Relaxed surfaces of ZnSe (F-43m)

Miller indices refer to the conventional cell with roughly a = 5.7 Å. A slab's termination, or an adsorbate's site, needn't be the most stable one. Unless it was free, the lattice is the bulk crystal's, which may come from another functional.

A (210) slab (24 Se and 24 Zn atoms), relaxed in r2SCAN+rVV10 with the first 22 atoms held:
48
Lattice="6.9082 0 0 -2.3027 10.2981 0 0 0 29.075" pbc="T T F"
Zn 4.605 1.03 11.384
Zn 0 6.179 11.384
Se 3.454 3.089 12.015
Se -1.151 8.238 12.015
Zn 1.151 2.575 12.646
Zn 3.454 7.724 12.646
Se 0 4.634 13.276
Se 2.303 9.783 13.276
Zn 4.605 4.119 13.907
Zn 0 9.268 13.907
Se 1.151 1.03 14.538
Se 3.454 6.179 14.538
Zn 5.757 0.515 15.168
Zn 1.151 5.664 15.168
Se 4.605 2.575 15.799
Se 0 7.724 15.799
Zn 2.303 2.06 16.429
Zn 4.605 7.209 16.429
Se 1.151 4.119 17.06
Se 3.454 9.268 17.06
Zn 5.757 3.604 17.691
Zn 1.151 8.753 17.691
Se 5.944 1.862 6.748
Zn 3.957 2.046 7.849
Se 2.365 3.779 8.048
Se 4.611 8.961 8.025
Zn 0.222 2.78 8.519
Zn 5.255 6.865 8.584
Zn 2.618 8.607 9.277
Se 3.403 0.109 9.433
Se -1.066 4.922 9.57
Zn 3.4 4.53 10.055
Zn -1.189 9.816 10.111
Se 0 1.579 10.738
Se 2.322 6.701 10.719
Se 2.283 0.503 18.328
Se 4.634 5.704 18.361
Zn 2.35 5.048 18.994
Zn 4.592 10.241 19.014
Se 1.026 7.125 19.508
Se 5.754 2.054 19.605
Zn 3.366 2.035 19.823
Zn -1.288 6.614 20.537
Zn 2.811 7.984 20.607
Se 2.331 3.733 21.025
Zn -0.06 3.675 21.119
Se 4.793 8.924 21.066
Se 5.67 5.198 22.357
